Relaxed surfaces of AsKF6 (R-3m)

Miller indices refer to the conventional cell with roughly a = 7.4 Å, c = 7.2 Å. A slab's termination, or an adsorbate's site, needn't be the most stable one. Unless it was free, the lattice is the bulk crystal's, which may come from another functional.

A (11-20) slab (3 As, 18 F and 3 K atoms), relaxed in r2SCAN:
24
Lattice="4.8807 0 0 -1.3861 6.2415 0 0 0 25.3791" pbc="T T F"
F 1.077 0.626 7.739
F 2.417 5.615 7.739
As 0 0 8.935
F 4.051 1.541 8.947
F -0.557 4.701 8.947
K 1.747 3.121 9.099
F 1.075 0.596 10.179
F 2.42 5.645 10.179
F 3.081 2.562 11.469
F 0.414 3.68 11.469
K 2.44 0 12.69
F 0.059 1.554 12.69
As -0.693 3.121 12.69
F 3.436 4.687 12.69
F 3.081 2.562 13.91
F 0.414 3.68 13.91
F 1.075 0.596 15.2
F 2.42 5.645 15.2
K 1.747 3.121 16.28
As 0 0 16.445
F 4.051 1.541 16.432
F -0.557 4.701 16.432
F 1.077 0.626 17.64
F 2.417 5.615 17.64

A (10-14) slab (6 As, 36 F and 6 K atoms), relaxed in r2SCAN:
48
Lattice="7.3762 0 0 0 8.8447 0 0 0 26.5129" pbc="T T F"
F 2.449 4.288 7.781
F 4.927 4.288 7.781
F 3.688 6.241 8.662
As 3.688 4.511 8.943
K 3.688 0.102 9.108
F 3.688 2.797 9.334
F 1.226 0.95 9.501
F 6.15 0.95 9.501
F 0 3.044 9.987
F 2.475 4.729 10.197
F 4.902 4.729 10.197
As 0 1.446 10.632
K 0 5.809 10.692
F 2.465 7.352 11.228
F 4.912 7.352 11.228
F 0 8.679 11.315
F 3.688 0.528 11.842
F 1.224 1.89 11.793
F 6.152 1.89 11.793
K 3.688 3.288 12.367
As 3.688 7.722 12.405
F 1.22 4.561 12.928
F 6.156 4.561 12.928
F 3.688 6.082 12.977
F 0 6.587 13.535
F 2.468 8.108 13.585
F 4.908 8.108 13.585
K 0 0.536 14.146
As 0 4.947 14.108
F 2.464 1.934 14.72
F 4.912 1.934 14.72
F 0 3.297 14.671
F 3.688 3.99 15.198
F 1.223 5.317 15.285
F 6.153 5.317 15.285
K 3.688 6.86 15.821
As 3.688 2.379 15.88
F 1.213 7.94 16.316
F 6.163 7.94 16.316
F 3.688 0.781 16.526
F 2.462 2.875 17.012
F 4.914 2.875 17.012
F 0 1.028 17.179
K 0 3.722 17.405
As 0 8.159 17.57
F 0 6.429 17.851
F 1.239 8.381 18.732
F 6.137 8.381 18.732

A (01-12) slab (4 As, 24 F and 4 K atoms), relaxed in r2SCAN:
32
Lattice="4.8807 0 0 0 7.3762 0 0 0 28.0782" pbc="T T F"
F 3.585 3.688 7.782
F 1.719 2.433 8.799
F 1.719 4.943 8.799
As 2.806 3.688 9.306
K 0.289 0 9.519
F 3.92 2.465 9.905
F 3.92 4.911 9.905
F 2.816 0 10.92
F 2.061 3.688 10.892
F 0.993 1.219 11.985
F 0.993 6.157 11.985
K 4.545 3.688 12.406
As 2.114 0 12.522
F 3.235 1.22 13.038
F 3.235 6.156 13.038
F 2.12 3.688 13.973
F 1.403 0 14.105
F 0.289 2.468 15.041
F 0.289 4.908 15.041
As 1.41 3.688 15.557
K 3.859 0 15.672
F 2.531 2.469 16.093
F 2.531 4.907 16.093
F 1.462 0 17.186
F 0.708 3.688 17.158
F 4.484 1.223 18.174
F 4.484 6.153 18.174
K 3.235 3.688 18.559
As 0.718 0 18.772
F 1.805 1.255 19.279
F 1.805 6.121 19.279
F 4.82 0 20.296

A (10-10) slab (5 As, 30 F and 5 K atoms), relaxed in r2SCAN:
40
Lattice="7.1532 0 0 0 7.3762 0 0 0 26.8981" pbc="T T F"
F 1.139 3.688 7.775
F 6.22 2.472 8.47
F 6.22 4.904 8.47
As 0.09 3.688 9.152
K 3.686 3.688 9.326
F 5.841 0 9.949
F 1.111 2.459 9.877
F 1.111 4.917 9.877
F 3.75 1.217 10.496
F 3.75 6.159 10.496
F 6.244 3.688 10.595
As 4.734 0 11.267
K 1.122 0 11.368
F 3.413 3.688 12.044
F 5.688 1.227 12.053
F 5.688 6.149 12.053
F 3.623 0 12.612
F 1.37 2.467 12.741
F 1.37 4.91 12.741
As 2.384 3.688 13.449
K 5.961 3.688 13.449
F 3.399 2.467 14.157
F 3.399 4.91 14.157
F 1.146 0 14.286
F 6.234 1.227 14.845
F 6.234 6.149 14.845
F 1.356 3.688 14.854
K 3.646 0 15.53
As 0.034 0 15.631
F 5.678 3.688 16.303
F 1.019 1.217 16.402
F 1.019 6.159 16.402
F 6.08 0 16.949
F 3.658 2.459 17.021
F 3.658 4.917 17.021
K 1.082 3.688 17.572
As 4.679 3.688 17.746
F 5.701 2.472 18.428
F 5.701 4.904 18.428
F 3.63 3.688 19.123

A (12-32) slab (6 As, 36 F and 6 K atoms), relaxed in r2SCAN:
48
Lattice="6.3935 0 0 -1.0582 8.7812 0 0 0 28.9149" pbc="T T F"
F 0.616 2.703 7.882
F 0.944 0.484 8.95
F 2.735 2.199 9.064
As 1.043 2.146 9.446
K 0.48 6.555 9.689
F 5.773 2.149 9.94
F 2.752 8.232 9.912
F 1.188 3.82 10.009
F 3.133 6.057 10.917
F 4.916 7.775 11.038
F 1.492 1.615 11.069
K 3.706 3.22 11.49
As 3.231 7.708 11.486
F -0.494 5.222 11.887
F 1.549 7.64 11.953
F 4.404 0.566 12.054
F -0.154 3.021 12.897
F 1.663 4.699 12.994
F 3.702 7.153 13.064
K 0.566 0.312 13.436
As -0.01 4.656 13.465
F 2.767 2.126 13.874
F 4.71 4.614 13.934
F 0.132 6.294 14.034
F 2.051 8.705 14.881
F 4.925 1.604 14.981
F 0.475 4.091 15.04
As 3.252 1.561 15.45
K 2.675 5.906 15.479
F 1.578 1.519 15.921
F 4.875 7.846 15.851
F 3.396 3.197 16.018
F 5.231 5.652 16.861
F 3.736 0.996 17.028
F 0.634 7.358 16.962
K 5.928 2.997 17.425
As 5.346 7.29 17.429
F 1.749 4.603 17.846
F 3.661 7.224 17.877
F 0.108 0.161 17.998
F 2.053 2.397 18.906
F 3.862 4.069 18.975
F -0.568 6.767 19.003
K 1.704 8.443 19.226
As 2.198 4.071 19.469
F 0.506 4.018 19.851
F 2.297 5.734 19.965
F 2.625 3.515 21.033

A (0001) slab (10 As, 60 F and 10 K atoms), relaxed in r2SCAN:
80
Lattice="7.3762 0 0 0 12.7759 0 0 0 27.4819" pbc="T T F"
F 3.688 9.713 7.544
F 1.237 4.702 7.839
F 6.139 4.702 7.839
F 2.455 11.81 7.934
F 4.921 11.81 7.934
F 0 2.569 8.015
K 0 12.755 8.014
As 3.688 10.893 8.782
As 0 4.11 8.863
F 2.454 10.04 9.666
F 4.922 10.04 9.666
F 0 5.584 9.809
F 1.212 3.466 9.964
F 6.165 3.466 9.964
F 3.688 12.116 10.032
K 0 8.342 10.209
K 3.688 2.282 10.251
F 1.22 0.662 10.411
F 6.156 0.662 10.411
F 3.688 5.02 10.354
F 2.453 7.163 10.405
F 4.924 7.163 10.405
F 0 11.324 10.428
As 3.688 6.422 11.366
As 0 12.744 11.448
F 0 1.389 12.443
K 0 4.285 12.436
F 2.469 5.697 12.39
F 4.907 5.697 12.39
F 3.688 7.806 12.437
K 3.688 10.616 12.52
F 1.224 12.046 12.459
F 6.153 12.046 12.459
F 3.688 0.737 12.699
F 2.466 2.849 12.732
F 4.91 2.849 12.732
F 0 7.087 12.749
F 1.219 9.201 12.705
F 6.158 9.201 12.705
As 3.688 2.129 13.741
As 0 8.517 13.741
F 2.466 1.409 14.749
F 4.91 1.409 14.749
F 0 9.947 14.733
F 3.688 3.522 14.783
F 1.219 7.833 14.777
F 6.158 7.833 14.777
F 0 2.87 15.039
F 1.224 4.989 15.023
F 6.153 4.989 15.023
K 3.688 6.419 14.962
F 3.688 9.228 15.045
K 0 12.75 15.046
F 2.469 11.338 15.092
F 4.907 11.338 15.092
As 0 4.29 16.034
As 3.688 10.613 16.116
F 1.22 3.597 17.071
F 6.156 3.597 17.071
F 0 5.71 17.054
F 2.453 9.872 17.077
F 4.924 9.872 17.077
F 3.688 12.014 17.128
K 3.688 1.977 17.231
K 0 8.693 17.273
F 3.688 4.918 17.45
F 1.212 0.793 17.518
F 6.165 0.793 17.518
F 0 11.451 17.672
F 2.454 6.994 17.816
F 4.922 6.994 17.816
As 0 0.148 18.619
As 3.688 6.142 18.7
F 0 1.69 19.467
K 0 4.28 19.468
F 2.455 5.225 19.548
F 4.921 5.225 19.548
F 1.237 12.332 19.643
F 6.139 12.332 19.643
F 3.688 7.321 19.938
